Relaxed structures: amorphous In63Mg26Sn11 oxide

A learned potential made each cell by melting and quenching, and DFT then relaxed it at 0 K.

A cell of the glass, with its volume free (In26Mg11O60Sn5), relaxed in r2SCAN+rVV10:
102
Lattice="10.8512 0 0 0 10.8512 0 0 0 10.8512" pbc="T T T"
Sn 9.147 10.056 0.05
O 4.906 0.7 0.067
In 9.162 3.773 0.114
In 9.243 6.853 0.067
In 1.603 9.128 0.158
In 0.681 1.643 0.448
O 4.945 4.706 0.486
O 2.39 7.233 0.591
In 4.842 9.463 0.558
O 7.05 9.943 0.643
O 7.281 2.701 0.831
Mg 3.008 4.032 0.825
O 10.473 8.396 0.794
In 6.27 6.542 1.293
Mg 3.536 1.249 1.379
O 9.818 5.309 1.377
O 3.112 10.16 1.634
O 9.972 2.492 1.662
Mg 6.046 3.658 2.045
O 9.197 10.541 2.022
O 8.238 7.518 2.156
O 1.654 4.205 2.338
O 5.423 8.227 2.253
In 1.646 6.434 2.376
O 1.53 1.3 2.46
In 8.278 1.563 2.607
O 4.382 2.705 2.611
O 6.879 5.249 2.826
O 3.768 5.908 2.765
In 10.143 8.685 2.848
In 7.141 9.402 2.837
O 6.431 0.507 2.996
O 1.351 8.546 3.134
Sn 8.944 5.742 3.195
Sn 0.361 2.743 3.32
O 10.703 6.69 3.602
In 2.331 10.32 3.58
O 7.089 2.905 3.879
In 3.183 4.169 3.911
In 4.521 7.494 4.03
O 9.927 4.16 4.114
O 9.708 1.582 4.211
Sn 5.41 1.732 4.233
O 8.813 9.268 4.341
O 3.728 0.662 4.655
O 6.056 8.988 4.832
O 1.611 3.006 4.922
Mg 6.508 4.881 4.859
O 2.272 5.891 4.983
O 8.166 6.119 5.027
O 3.229 8.737 5.035
Mg 1.43 7.803 5.084
O 4.716 3.52 5.25
O 0.973 10.498 5.279
Mg 8.711 2.959 5.467
O 5.265 6.258 5.519
In 9.806 10.806 5.558
In 0.489 4.968 5.746
In 7.628 8.01 5.737
Mg 4.65 10.043 5.872
O 5.92 1.108 6.149
In 2.19 1.192 6.279
O 7.138 3.873 6.466
O 0.296 7.063 6.586
O 8.878 1.426 6.775
O 9.906 3.986 6.835
In 3.752 5.657 6.761
O 8.791 9.535 6.962
Sn 5.468 2.913 7.138
O 3.292 10.449 7.238
O 1.927 4.693 7.38
O 7.685 7.106 7.639
O 3.622 2.212 7.721
In 8.422 5.167 7.655
In 7.488 0.339 7.797
O 0.878 1.711 7.757
In 9.874 8.091 8.002
Mg 9.915 2.412 8.193
O 5.052 4.632 8.246
O 3.253 7.075 8.194
Mg 2.603 8.921 8.15
O 5.96 9.89 8.269
In 1.199 6.23 8.679
O 6.101 1.944 8.848
In 4.308 0.434 8.899
In 1.988 3.125 8.855
Mg 6.746 8.233 9.012
O 0.896 8.363 8.971
O 8.252 3.619 9.075
O 9.991 6.104 9.062
O 8.505 0.688 9.699
O 8.604 8.527 9.707
O 3.344 9.548 9.847
O 10.834 3.049 9.896
In 6.318 3.979 9.871
O 2.316 4.942 10.04
In 3.851 6.379 10.118
O 5.488 7.6 10.41
O 0.237 10.675 10.571
Mg 6.786 1.024 10.681
O 7.506 5.634 10.687
O 2.621 2.291 10.807

A cell of the glass, with its volume free (In26Mg11O58Sn4), relaxed in r2SCAN+rVV10:
99
Lattice="10.9515 0 0 0 10.9515 0 0 0 10.9515" pbc="T T T"
O 4.1 4.959 0.204
O 6.152 9.492 0.247
O 7.007 3.534 0.331
O 9.614 7.021 0.319
O 9.932 3.877 0.411
Mg 2.468 6.46 0.493
O 2.719 2.777 0.635
O 3.424 10.248 0.702
O 10.941 10.398 0.794
O 7.072 6.301 1.111
O 4.123 7.43 1.178
In 0.747 3.367 1.335
O 1.567 8.165 1.268
O 8.545 9.377 1.257
O 8.449 1.23 1.352
O 5.452 0.982 1.552
In 8.996 5.351 1.606
In 10.461 8.464 1.821
O 1.914 5.153 1.915
In 3.043 1.021 1.999
Sn 3.658 4.141 1.988
In 6.899 2.467 2.099
In 6.722 10.285 2.086
O 0.973 1.577 2.341
In 10.153 0.578 2.432
Mg 5.694 6.873 2.415
Sn 3.207 8.705 2.532
O 10.084 6.742 3.045
O 8.101 4.102 3.126
O 5.308 8.781 3.111
O 10.852 4.071 3.204
O 4.822 5.271 3.17
O 3.492 2.654 3.268
O 2.789 10.428 3.449
O 10.498 9.748 3.513
In 0.973 5.893 3.704
O 2.647 7.28 3.861
O 6.102 2.385 4.018
O 7.008 6.702 3.999
O 7.402 10.381 4.129
O 9.291 1.429 4.23
In 6.502 4.621 4.543
Sn 9.622 3.385 4.568
Mg 8.901 6.75 4.613
In 6.527 8.585 4.837
Mg 4.358 2.466 5.03
Mg 3.634 5.871 4.992
Mg 2.012 10.849 5.202
In 7.282 1.28 5.309
O 1.937 4.962 5.251
In 9.476 10.059 5.255
O 9.686 5.238 5.526
O 4.794 4.27 5.702
O 7.898 3.317 5.773
O 8.596 8.242 5.803
O 2.79 1.626 6.014
O 0.245 10.681 6.31
In 1.638 3.333 6.426
O 10.538 2.879 6.484
O 2.969 9.787 6.564
O 7.068 5.734 6.689
O 8.429 0.253 6.774
O 5.679 1.206 6.793
O 3.96 6.713 6.819
O 6.103 8.805 6.828
Sn 8.715 4.599 7.194
Mg 5.238 5.334 7.248
Mg 10.162 1.133 7.427
O 0.705 7.242 7.45
Mg 4.205 8.569 7.436
In 1.158 9.265 7.641
In 7.657 7.531 7.666
In 3.513 0.555 7.828
In 6.821 10.509 8.049
O 2.485 4.051 8.125
In 2.352 6.149 8.099
In 6.101 2.494 8.455
O 9.029 6.116 8.487
O 8.061 3.362 8.568
O 5.23 4.312 8.838
O 4.872 10.053 8.833
O 1.783 10.931 8.861
O 8.155 9.105 9.054
O 2.968 8.055 9.168
O 9.914 1.158 9.36
O 4.294 1.761 9.364
In 10.702 6.867 9.438
O 6.198 7.104 9.456
O 10.943 8.965 9.482
O 7 0.967 9.642
Mg 3.431 3.497 9.775
O 1.398 5.801 9.989
In 4.617 8.456 10.335
In 9.465 10.337 10.253
In 8.648 2.438 10.402
In 6.075 5.22 10.499
Mg 5.224 0.372 10.567
In 1.663 9.79 10.608
In 7.667 7.97 10.878

A cell of the glass, with its volume free (In26Mg10O59Sn5), relaxed in r2SCAN+rVV10:
100
Lattice="10.909 0 0 0 10.909 0 0 0 10.909" pbc="T T T"
O 9.02 6.417 0.068
In 0.713 10.79 0.111
Sn 5.842 1.061 0.177
O 6.112 7.762 0.225
Mg 1.477 7.547 0.305
O 7.056 10.333 0.74
O 7.524 2.056 0.82
In 3.816 8.854 0.917
O 9.686 3.554 0.98
In 4.515 5.16 0.99
O 6.58 4.973 1.151
O 3.262 6.836 1.341
O 0.487 6.195 1.369
Mg 3.401 2.242 1.507
O 1.812 9.377 1.492
O 8.934 8.692 1.638
O 10.332 0.346 1.715
O 1.677 1.374 1.753
Sn 6.853 8.637 1.926
O 3.096 4.112 1.972
In 8.381 0.332 2.089
O 5.029 1.225 2.086
Sn 7.636 3.619 2.232
In 9.467 6.709 2.282
In 10.811 2.439 2.394
O 4.953 9.135 2.609
In 1.857 5.595 2.883
In 0.997 10.571 3.069
O 8.724 4.978 3.247
O 8.653 2.118 3.274
O 7.492 7.334 3.261
O 7.352 10.095 3.482
O 0.723 3.907 3.624
O 6.152 3.919 3.611
In 5.476 0.167 3.761
O 10.833 6.598 3.914
Mg 3.825 8.401 4.073
O 0.302 1.34 4.328
O 2.565 6.908 4.369
In 6.875 5.777 4.537
O 10.316 9.492 4.496
O 2.152 9.659 4.544
Mg 8.409 8.711 4.576
O 3.292 1.544 4.768
O 5.196 7.263 4.929
Sn 1.614 2.817 5.144
O 6.287 1.486 5.225
Mg 8.162 2.192 5.2
O 3.119 4.146 5.23
In 9.931 5.147 5.155
In 0.861 7.97 5.156
In 4.96 3.162 5.313
O 4.625 9.904 5.267
Mg 3.83 5.942 5.638
O 8.541 6.82 5.585
O 8.303 4.004 5.842
In 10.399 0.123 5.976
Sn 2.976 10.884 6.027
O 5.615 5.059 6.071
O 0.416 4.009 6.302
O 7.614 9.329 6.341
In 5.767 8.513 6.418
O 1.32 1.214 6.684
O 8.685 1.066 6.79
O 0.132 6.977 6.915
In 6.357 0.99 7.301
O 3.001 6.439 7.317
O 2.358 9.398 7.282
In 8.76 7.837 7.431
O 4.271 0.565 7.481
O 5.643 2.935 7.544
In 7.116 4.498 7.468
O 10.283 9.577 7.484
In 1.371 5.169 7.783
O 7.26 6.486 8.202
O 2.521 3.534 8.411
In 0.912 8.337 8.396
O 5.187 8.69 8.377
Mg 8.907 10.706 8.505
In 1.068 2.079 8.656
In 4.104 6.965 8.921
In 3.519 10.194 8.926
Mg 4.36 3.415 8.984
O 6.953 0.536 9.241
O 10.68 3.671 9.182
O 8.289 8.94 9.2
O 7.689 3.996 9.407
O 1.024 6.361 9.507
O 10.152 0.934 9.616
O 2.066 0.582 9.671
O 4.889 5.288 9.789
Mg 6.481 9.36 9.817
O 2.872 8.348 9.913
In 8.963 2.573 10.068
In 7.108 5.911 10.24
O 0.188 8.873 10.29
O 4.729 10.325 10.6
O 4.53 2.501 10.702
In 10.641 5.116 10.652
Mg 9.305 8.356 10.688

A cell of the glass, with its volume free (In26Mg11O58Sn4), relaxed in r2SCAN+rVV10:
99
Lattice="10.8042 0 0 0 10.8042 0 0 0 10.8042" pbc="T T T"
O 2.016 3.861 0.054
O 2.208 1.209 0.171
In 6.254 1.926 0.24
O 10.341 9.965 0.187
In 8.092 6.399 0.56
In 3.86 4.761 0.682
O 9.764 5.003 0.738
In 0.207 8.351 1.139
O 2.332 8.858 1.103
In 6.463 9.472 1.149
In 3.38 10.697 1.232
O 8.018 2.451 1.303
In 9.502 0.629 1.416
O 1.214 6.512 1.387
Mg 1.796 2.697 1.638
O 6.627 5.336 1.648
O 5.344 0.8 1.714
O 9.213 7.526 1.859
O 0.147 1.821 2.279
O 3.778 3.142 2.331
O 3.889 5.935 2.354
Mg 2.741 7.455 2.388
O 8.057 10.246 2.403
Mg 10.74 5.458 2.469
O 5.398 8.469 2.652
In 7.452 3.86 2.763
Mg 5.727 6.56 2.921
O 0.113 9.631 3.041
O 1.326 4.021 3.22
O 3.201 0.113 3.286
In 4.778 1.686 3.546
O 9.334 4.305 3.483
In 9.093 8.528 3.667
Mg 7.593 0.475 4.018
O 6.756 2.45 4.045
In 3.478 4.453 4.003
O 10.694 6.827 3.963
Sn 10.75 2.763 4.055
O 2.704 8.384 4.181
Mg 4.639 9.34 4.204
Sn 1.617 10.162 4.268
O 5.514 5.29 4.471
O 7.764 6.93 4.48
O 9.171 1.549 4.579
O 5.783 0.124 4.791
O 0.989 1.178 5.095
In 9.428 5.653 5.158
O 8.489 9.804 5.216
O 3.893 2.38 5.352
In 1.359 7.122 5.357
O 2.692 5.542 5.502
O 5.338 8.184 5.741
O 10.448 3.78 5.809
In 8.102 2.869 5.901
Sn 6.371 6.345 5.934
O 0.7 9.32 5.893
In 10.036 0.155 6.145
O 3.41 10.629 6.06
Mg 7.082 9.131 6.388
Sn 5.184 1.077 6.538
Mg 2.397 1.618 6.458
O 7.899 4.912 6.509
O 10.378 6.78 6.735
O 6.267 2.717 6.865
In 3.626 8.84 6.972
O 9.273 1.812 7.304
O 2.224 7.373 7.311
O 7.464 7.441 7.381
O 6.614 10.669 7.505
Mg 0.185 3.092 7.608
In 3.161 5.499 7.575
O 5.27 5.686 7.647
O 2.375 3.651 7.746
In 0.333 8.393 7.991
O 1.286 1.473 8.094
O 9.878 10.087 8.11
In 9.069 6.055 8.199
O 4.343 1.103 8.414
In 6.208 3.992 8.51
O 4.811 8.464 8.574
In 8.335 0.645 8.805
O 10.312 4.398 8.89
Mg 6.26 7.172 8.938
O 1.925 9.41 8.959
Mg 5.454 10.307 9.127
In 2.921 2.426 9.356
O 7.446 2.615 9.409
O 7.495 5.463 9.467
In 0.686 0.22 9.625
O 10.454 7.159 9.595
O 3.085 6.14 9.833
In 3.266 8.231 10.072
O 9.849 1.507 10.208
O 4.851 3.42 10.166
O 6.994 0.063 10.315
In 0.814 5.511 10.316
In 9.117 3.417 10.407
O 6.839 7.866 10.666
O 4.612 9.698 10.78

A cell of the glass, with its volume free (In26Mg11O60Sn5), relaxed in r2SCAN+rVV10:
102
Lattice="10.9137 0 0 0 10.9137 0 0 0 10.9137" pbc="T T T"
Mg 8.283 4.646 0.544
O 1.78 7.773 0.537
O 3.867 9.975 0.725
O 6.352 1.165 0.755
O 4.671 6.803 0.79
In 0.256 3.911 0.947
In 5.108 2.862 0.969
Mg 2.888 5.966 1.051
In 2.622 0.705 1.22
O 6.48 9.302 1.157
O 0.803 10.52 1.328
O 9.329 2.51 1.439
In 8.349 8.439 1.428
O 8.816 10.696 1.641
Mg 4.769 8.555 1.675
O 6.817 4.017 1.866
O 1.22 2.325 1.963
O 4.087 4.516 1.971
O 9.574 4.947 2.161
O 1.536 5.333 2.331
Mg 0.945 8.758 2.259
In 6.701 0.005 2.515
In 10.475 1.026 2.523
In 5.717 5.747 2.463
O 3.919 1.773 2.551
O 7.536 6.913 2.831
O 10.011 8.045 2.886
In 2.649 3.461 3.105
In 8.157 3.113 3.269
O 5.024 7.665 3.389
Sn 9.319 6.233 3.644
O 2.204 8.214 3.596
O 6.83 1.561 3.937
O 7.515 9.52 4.008
O 4.969 10.417 4.013
O 0.142 10.572 3.991
In 1.766 6.227 4.21
O 9.791 2.206 4.307
In 4.675 1.557 4.545
Sn 6.651 7.723 4.615
O 1.393 4.018 4.667
In 9.463 9.332 4.662
O 8.594 4.625 4.752
In 3.821 8.713 4.829
O 3.921 3.443 4.902
O 6.078 5.819 4.97
O 10.796 6.075 5.068
Mg 10.457 3.973 5.268
O 2.589 1.077 5.429
O 8.524 7.361 5.374
Mg 6.512 10.604 5.485
O 3.309 6.577 5.645
Sn 1.227 10.49 5.686
O 0.16 8.798 5.851
Mg 4.606 4.887 5.977
Mg 9.34 1.462 6.071
O 5.713 8.759 6.103
In 2.159 3.04 6.343
O 8.317 10.697 6.348
O 5.483 1.044 6.542
In 7.485 5.243 6.525
O 2.816 9.527 6.51
O 0.076 0.708 6.85
In 10.313 7.164 6.855
O 5.974 3.972 7.018
O 0.244 3.725 7.132
O 8.615 2.805 7.277
In 3.806 0.287 7.444
O 3.202 4.514 7.567
In 2.671 6.506 7.61
O 9.115 5.645 7.845
O 2.567 1.855 8.109
O 6.497 6.59 8.098
Mg 5.518 8.379 8.056
O 9.318 8.524 8.067
In 6.683 2.571 8.228
O 0.865 6.974 8.336
Sn 8.313 10.233 8.301
Sn 9.8 3.81 8.656
In 0.694 1.019 8.8
O 4.511 9.972 8.91
O 3.965 7.33 8.982
O 7.03 0.742 9.117
In 8.234 7.215 9.274
O 6.999 9.055 9.278
O 1.366 10.103 9.44
In 3.037 3.514 9.458
O 9.632 0.167 9.601
O 0.14 2.681 9.861
O 8.093 3.313 9.854
O 5.121 3.93 9.947
In 5.5 5.975 9.913
In 2.97 8.961 10.025
In 0.445 6.638 10.339
O 10.016 5.068 10.373
Mg 5.793 10.448 10.41
O 1.919 4.936 10.558
Mg 10.751 9.803 10.637
O 3.466 1.976 10.765
O 9.76 8.086 10.81
In 8.346 1.393 10.871
O 7.369 6.31 10.91

A cell of the glass, with its volume free (In26Mg11O58Sn4), relaxed in r2SCAN+rVV10:
99
Lattice="10.9479 0 0 0 10.9479 0 0 0 10.9479" pbc="T T T"
In 3.45 3.091 0.037
In 6.383 1.35 0.1
O 0.048 10.472 0.587
O 5.717 10.427 0.805
O 10.33 2.808 0.985
In 0.979 1.445 1.064
O 7.485 5.377 1.07
Sn 5.739 6.359 1.232
O 8.138 0.665 1.34
O 5.135 2.451 1.312
O 3.748 6.975 1.443
Mg 4.253 9.2 1.436
O 0.846 8.236 1.676
O 2.606 2.46 1.921
In 10.363 4.947 1.912
O 1.43 5.055 2.247
O 5.989 8.281 2.263
Mg 9.304 1.773 2.516
Sn 0.065 9.83 2.609
In 7.063 10.129 2.648
O 3.403 10.57 2.626
Sn 4.271 1.416 2.803
In 2.045 6.944 2.802
O 0.12 0.873 2.886
O 9.29 6.392 3.099
O 9.231 3.616 3.158
In 7.7 5.009 3.25
O 5.689 5.72 3.207
O 9.127 9.595 3.308
Mg 2.212 3.703 3.461
O 5.991 0.744 3.575
O 3.488 7.959 4.102
In 5.574 7.597 4.2
O 1.042 9.636 4.323
O 8.663 1.33 4.44
O 3.722 2.572 4.354
Mg 2.995 9.867 4.409
O 6.78 3.729 4.651
O 1.058 6.781 4.706
O 0.794 3.219 4.832
O 2.986 5.043 4.815
Mg 10.037 7.035 4.8
O 6.674 9.219 4.835
Mg 6.838 1.832 4.976
In 4.913 4.332 5.117
In 9.653 3.089 5.194
In 9.4 10.542 5.239
Mg 1.774 1.693 5.553
Mg 0.752 5.01 5.564
O 9.749 5.236 5.717
Sn 2.895 6.802 5.803
O 2.999 0.191 5.902
O 5.029 6.509 5.935
O 10.065 8.628 6.111
O 0.091 0.727 6.367
In 0.985 9.742 6.446
O 2.657 8.551 6.616
O 6.129 1.138 6.707
In 6.24 9.951 6.697
O 8.411 2.984 6.869
O 8.348 10.476 7.058
O 1.673 5.687 7.157
O 4.79 3.867 7.26
O 2.31 2.307 7.429
Mg 8.884 4.866 7.442
In 4.17 1.233 7.495
Mg 5.803 6.688 7.778
In 2.894 4.239 7.949
In 8.958 8.576 7.922
In 7.972 1.385 8.034
O 6.819 8.359 7.974
O 4.666 10.176 8.169
O 10.53 3.962 8.414
O 9.503 6.61 8.369
In 0.804 1.21 8.497
O 7.186 5.435 8.508
O 3.988 6.794 8.451
In 2.974 8.841 8.639
O 1.163 10.029 8.582
In 0.409 5.776 9.057
In 5.933 3.961 9.156
O 9.813 1.235 9.299
O 4.78 2.187 9.476
O 7.249 0.003 9.55
O 1.475 7.417 9.733
O 7.548 2.761 9.834
O 2.281 4.621 9.902
In 5.852 9.332 9.857
O 9.379 8.71 10.042
In 9.586 3.288 10.112
O 1.919 1.716 10.218
In 8.289 6.504 10.23
In 3.288 6.488 10.395
O 3.855 8.798 10.492
O 6.459 7.448 10.586
Mg 0.427 8.739 10.646
In 9.085 10.704 10.647
O 4.847 4.942 10.806
O 10.017 5.408 10.815
